Relaxed point defects in Ti3W4C7 (R-3m)

Each is one defect in a periodic cell, named by the atoms that it adds and removes. Nearby atoms may have rearranged, and its site needn't be the most stable one. Unless it was free, the lattice is the bulk crystal's, which may come from another functional.

Cu in place of one Ti atom (C63CuTi26W36), relaxed in r2SCAN:
126
Lattice="-2.9882 3.4504 18.4277 -7.4704 -4.313 18.4277 -1.4941 -0.8626 36.8554" pbc="T T T"
Cu 0 0 0
W -1.492 -0.861 5.389
C -1.494 -0.863 9.214
Ti -2.988 -1.725 10.484
Ti -1.494 0.862 10.483
C -4.482 -2.588 11.759
C -2.989 -0.001 11.759
W -1.496 -0.863 13.043
C -4.486 -2.59 14.448
C -2.99 0.001 14.447
W -5.979 -3.452 15.848
W -2.989 1.728 15.848
W -4.483 -0.863 15.854
W -1.495 -0.863 15.854
C -4.491 -2.593 17.151
C -2.989 0.01 17.151
Ti -5.998 -1.762 18.428
Ti -2.988 -1.725 18.433
Ti -4.461 0.9 18.428
Ti -1.516 0.9 18.428
C -5.972 -3.448 19.736
C -4.482 -0.863 19.711
C -1.494 -0.863 19.711
C -2.988 1.721 19.736
W -4.475 -2.583 21.009
W -2.987 -0.007 21.009
C -5.974 -3.449 22.411
C -4.481 -0.861 22.412
C -1.491 -0.861 22.412
C -2.986 1.726 22.411
W -7.469 -2.588 23.816
W -4.481 -2.587 23.817
W -5.976 0.001 23.812
W -2.987 0.001 23.817
C -5.975 -3.45 25.099
C -4.482 -0.862 25.097
C -1.493 -0.862 25.097
C -2.987 1.725 25.099
Ti -7.47 -4.313 26.371
Ti -5.976 -1.725 26.372
Ti -2.988 -1.725 26.373
Ti -4.482 0.863 26.372
C -7.47 -2.588 27.642
C -4.482 -2.588 27.642
C -5.976 0 27.642
C -2.988 0 27.641
Ti -5.976 -3.451 28.91
Ti -7.47 -0.863 28.911
Ti -4.482 -0.862 28.912
Ti -1.494 -0.863 28.912
Ti -2.988 1.725 28.911
C -7.471 -4.314 30.186
C -8.965 -1.726 30.184
C -5.977 -1.725 30.186
C -2.99 -1.726 30.185
C -4.483 0.863 30.187
W -7.472 -2.588 31.466
W -4.483 -2.588 31.466
W -5.977 0 31.471
W -2.988 -0.001 31.467
C -7.473 -4.315 32.871
C -8.966 -1.726 32.872
C -5.978 -1.725 32.871
C -2.99 -1.726 32.872
C -4.482 0.86 32.875
W -7.464 -2.592 34.274
W -4.49 -2.592 34.274
W -5.977 0 34.282
W -2.987 -0.002 34.275
C -8.961 -1.727 35.547
C -2.992 -1.727 35.547
C -7.471 -4.313 35.572
C -5.976 -1.725 35.572
C -4.474 0.857 35.579
Ti -5.976 -3.451 36.85
Ti -7.513 -0.863 36.855
Ti -4.439 -0.863 36.855
Ti -2.967 1.688 36.855
C -7.478 -2.583 38.132
C -4.473 -2.583 38.132
C -5.976 0 38.139
C -2.991 0.002 38.163
W -7.469 -4.312 39.43
W -8.966 -1.723 39.435
W -5.975 -1.725 39.429
W -2.985 -1.723 39.435
W -4.488 0.867 39.437
C -7.471 -2.586 40.836
C -4.479 -2.586 40.836
C -5.974 0 40.84
C -2.987 0.001 40.839
W -7.469 -4.312 42.24
W -8.964 -1.724 42.244
W -5.975 -1.725 42.24
W -4.481 0.863 42.245
C -7.469 -2.588 43.524
C -4.482 -2.588 43.524
C -5.976 0 43.525
C -2.988 0.001 43.526
Ti -8.964 -3.45 44.8
Ti -5.976 -3.45 44.799
Ti -7.47 -0.863 44.799
Ti -4.482 -0.863 44.8
C -7.47 -4.313 46.069
C -8.964 -1.725 46.069
C -5.976 -1.725 46.069
C -4.482 0.862 46.069
Ti -7.47 -2.588 47.338
Ti -5.976 0 47.339
C -8.965 -3.45 48.612
C -7.471 -0.863 48.613
W -7.472 -4.314 49.894
W -8.965 -1.726 49.894
W -5.977 -1.726 49.898
W -4.483 0.863 49.894
C -8.966 -3.451 51.3
C -7.471 -0.864 51.298
W -8.965 -1.718 52.702
C -8.965 -3.446 53.975
C -7.471 -0.863 54
C -8.964 -1.735 56.56
W -8.964 -3.453 57.863
W -7.47 -0.862 57.857
C -8.963 -1.726 59.263
C -8.964 -1.724 61.952
Ti -10.458 -2.588 63.228

Cu in place of one W atom (C63CuTi27W35), relaxed in r2SCAN:
126
Lattice="-2.9882 3.4504 18.4277 -7.4704 -4.313 18.4277 -1.4941 -0.8626 36.8554" pbc="T T T"
W -1.494 -0.862 5.395
C -1.494 -0.862 9.216
Ti -2.989 -1.726 10.482
Ti -1.494 0.863 10.483
C -4.483 -2.588 11.761
C -2.989 0 11.762
W -1.494 -0.862 13.043
C -4.483 -2.588 14.458
C -2.988 -0.001 14.456
W -5.98 -3.452 15.858
W -4.482 -0.86 15.857
W -1.492 -0.861 15.86
W -2.985 1.723 15.862
C -4.482 -2.588 17.145
C -2.985 0 17.155
Ti -5.971 -1.729 18.408
Ti -2.994 -1.729 18.408
C -5.982 -3.454 19.709
C -4.482 -0.856 19.71
C -1.531 -0.884 19.716
C -2.983 1.722 19.709
W -4.482 -2.588 21.018
W -2.992 -0.013 20.998
C -5.967 -3.445 22.415
C -4.481 -0.873 22.415
C -2.982 1.723 22.386
C -1.575 -0.909 22.463
W -7.462 -2.591 23.813
W -4.482 -2.588 23.816
W -5.968 -0.005 23.813
W -2.995 -0.005 23.813
C -5.98 -3.452 25.101
C -4.482 -0.858 25.101
C -1.488 -0.859 25.07
C -2.99 1.726 25.098
Ti -7.469 -4.312 26.368
Ti -5.976 -1.725 26.369
Ti -2.988 -1.725 26.369
Ti -4.482 0.86 26.368
C -7.472 -2.585 27.64
C -4.482 -2.588 27.638
C -5.979 0 27.64
C -2.985 0 27.64
Ti -5.977 -3.451 28.914
Ti -7.472 -0.862 28.907
Ti -4.482 -0.862 28.914
Ti -1.493 -0.862 28.908
Ti -2.988 1.725 28.91
C -7.47 -4.313 30.189
C -8.965 -1.724 30.189
C -5.977 -1.725 30.19
C -2.988 -1.725 30.19
C -4.483 0.862 30.189
W -7.47 -2.588 31.473
W -4.482 -2.588 31.475
W -5.977 -0.001 31.472
W -2.988 0 31.474
C -7.471 -4.314 32.885
C -8.964 -1.727 32.884
C -5.978 -1.727 32.884
C -2.989 -1.726 32.887
C -4.483 0.863 32.883
W -7.471 -2.591 34.288
W -4.486 -2.59 34.29
W -5.974 -0.002 34.285
W -2.988 0.004 34.29
C -7.471 -4.313 35.595
C -8.963 -1.728 35.582
C -5.978 -1.728 35.582
C -2.988 -1.725 35.581
C -4.481 0.865 35.582
Ti -7.471 -0.856 36.836
Ti -4.479 -0.864 36.845
Ti -1.497 -0.864 36.846
Ti -8.963 -3.452 36.884
Ti -5.978 -3.451 36.885
C -4.487 -2.591 38.137
C -7.47 -2.545 38.143
C -5.971 -0.003 38.137
C -2.988 0.006 38.137
Cu -7.47 -4.313 39.292
W -8.955 -1.715 39.426
W -5.986 -1.714 39.425
W -2.988 -1.725 39.432
W -4.495 0.866 39.425
C -4.487 -2.59 40.813
C -5.985 0.006 40.843
C -2.987 0.007 40.813
C -7.47 -2.494 40.89
W -7.47 -4.313 42.129
W -8.963 -1.716 42.241
W -5.977 -1.716 42.24
W -4.49 0.859 42.241
C -7.47 -2.594 43.497
C -4.48 -2.587 43.526
C -5.972 -0.002 43.528
C -2.988 -0.002 43.526
Ti -8.964 -3.451 44.782
Ti -5.977 -3.451 44.782
Ti -7.47 -0.863 44.797
Ti -4.484 -0.861 44.796
C -7.47 -4.313 46.06
C -8.963 -1.728 46.067
C -5.978 -1.728 46.067
C -4.48 0.865 46.067
Ti -7.471 -2.589 47.335
Ti -5.976 0 47.342
C -8.964 -3.451 48.617
C -7.47 -0.863 48.618
W -7.47 -4.313 49.9
W -8.965 -1.725 49.9
W -5.977 -1.725 49.9
W -4.483 0.863 49.901
C -8.965 -3.45 51.311
C -7.473 -0.864 51.312
W -8.967 -1.724 52.716
C -8.966 -3.447 54.01
C -7.474 -0.863 54.01
Ti -10.459 -2.586 55.312
Ti -5.976 0.003 55.273
C -8.927 -1.746 56.57
W -8.951 -3.447 57.853
W -7.466 -0.876 57.853
C -8.883 -1.772 59.318
C -8.97 -1.722 61.925
Ti -10.459 -2.587 63.21

Cu in place of one C atom (C62CuTi27W36), relaxed in r2SCAN:
126
Lattice="-2.9882 3.4504 18.4277 -7.4704 -4.313 18.4277 -1.4941 -0.8626 36.8554" pbc="T T T"
W -1.492 -0.861 5.364
C -1.492 -0.861 9.219
Ti -2.994 -1.728 10.484
Ti -1.492 0.873 10.485
C -4.477 -2.585 11.776
C -2.983 -0.001 11.768
W -1.492 -0.862 13.052
C -4.479 -2.586 14.463
C -2.981 -0.002 14.465
W -5.974 -3.449 15.862
W -4.479 -0.862 15.865
W -1.492 -0.862 15.864
W -2.986 1.726 15.865
C -4.481 -2.587 17.157
C -2.986 0.001 17.158
Ti -7.469 -4.312 18.428
Ti -5.974 -1.724 18.43
Ti -2.986 -1.724 18.428
Ti -4.48 0.864 18.428
C -5.974 -3.449 19.699
C -4.48 -0.862 19.699
C -1.492 -0.861 19.7
C -2.986 1.727 19.699
W -4.48 -2.587 20.993
W -2.987 0 20.992
C -5.969 -3.446 22.392
C -4.48 -0.867 22.392
C -1.493 -0.862 22.394
C -2.984 1.726 22.391
W -7.46 -2.589 23.793
W -4.48 -2.587 23.805
W -5.968 -0.004 23.793
W -2.992 -0.004 23.793
C -5.971 -3.447 25.089
C -4.48 -0.865 25.089
C -1.496 -0.864 25.081
C -3.005 1.737 25.065
Ti -7.46 -4.307 26.391
Ti -5.982 -1.72 26.372
Ti -2.979 -1.72 26.373
Ti -4.48 0.854 26.39
C -7.471 -2.583 27.642
C -4.48 -2.587 27.638
C -5.979 0.001 27.642
C -2.982 0.001 27.642
Ti -5.983 -3.454 28.894
Ti -4.48 -0.851 28.894
Ti -2.978 1.722 28.912
Ti -7.352 -0.929 29.044
Ti -1.608 -0.928 29.045
C -7.472 -4.314 30.196
C -8.963 -1.728 30.204
C -5.956 -1.735 30.219
C -3.005 -1.735 30.219
C -4.48 0.867 30.196
W -7.47 -2.595 31.491
W -4.48 -2.587 31.493
W -5.968 0.007 31.491
W -2.992 0.007 31.492
C -7.473 -4.315 32.892
C -8.963 -1.726 32.89
C -5.976 -1.723 32.894
C -2.985 -1.724 32.894
C -4.481 0.869 32.892
W -7.469 -2.587 34.293
W -4.48 -2.587 34.293
W -5.974 0.002 34.293
W -2.986 0.002 34.293
C -7.468 -4.312 35.586
C -8.962 -1.724 35.584
C -5.974 -1.724 35.585
C -2.986 -1.724 35.585
C -4.48 0.864 35.585
Ti -8.962 -3.449 36.855
Ti -5.974 -3.449 36.856
Ti -7.468 -0.861 36.857
Ti -4.48 -0.862 36.856
C -7.468 -2.587 38.128
C -4.48 -2.587 38.127
C -5.974 0.001 38.127
C -2.986 0.001 38.127
W -7.468 -4.312 39.422
W -8.962 -1.723 39.419
W -5.975 -1.724 39.419
W -2.986 -1.724 39.419
W -4.481 0.864 39.419
C -7.468 -2.585 40.822
C -4.481 -2.587 40.819
C -5.979 0.004 40.82
C -2.986 0.003 40.819
W -7.468 -4.312 42.229
W -8.96 -1.716 42.221
W -5.976 -1.716 42.221
W -4.488 0.861 42.221
C -7.468 -2.582 43.508
C -4.462 -2.576 43.493
C -5.977 0.003 43.517
C -2.986 -0.02 43.493
Ti -9.079 -3.382 44.668
Ti -5.858 -3.382 44.667
Ti -7.468 -0.87 44.8
Ti -4.489 -0.857 44.818
Cu -7.469 -4.312 46.07
C -8.96 -1.728 46.07
C -5.977 -1.728 46.07
C -4.478 0.867 46.07
Ti -5.966 -0.004 47.322
Ti -7.469 -2.452 47.471
C -8.966 -3.447 48.632
C -7.468 -0.84 48.647
W -7.469 -4.312 49.911
W -8.97 -1.722 49.919
W -5.967 -1.722 49.919
W -4.479 0.856 49.919
C -8.964 -3.449 51.318
C -7.469 -0.863 51.321
W -8.963 -1.724 52.721
C -8.962 -3.45 54.012
C -7.468 -0.861 54.013
Ti -10.457 -2.587 55.283
C -8.963 -1.724 56.556
W -8.962 -3.449 57.847
W -7.468 -0.862 57.847
C -8.961 -1.725 59.249
C -8.959 -1.726 61.936
Ti -10.456 -2.721 63.096
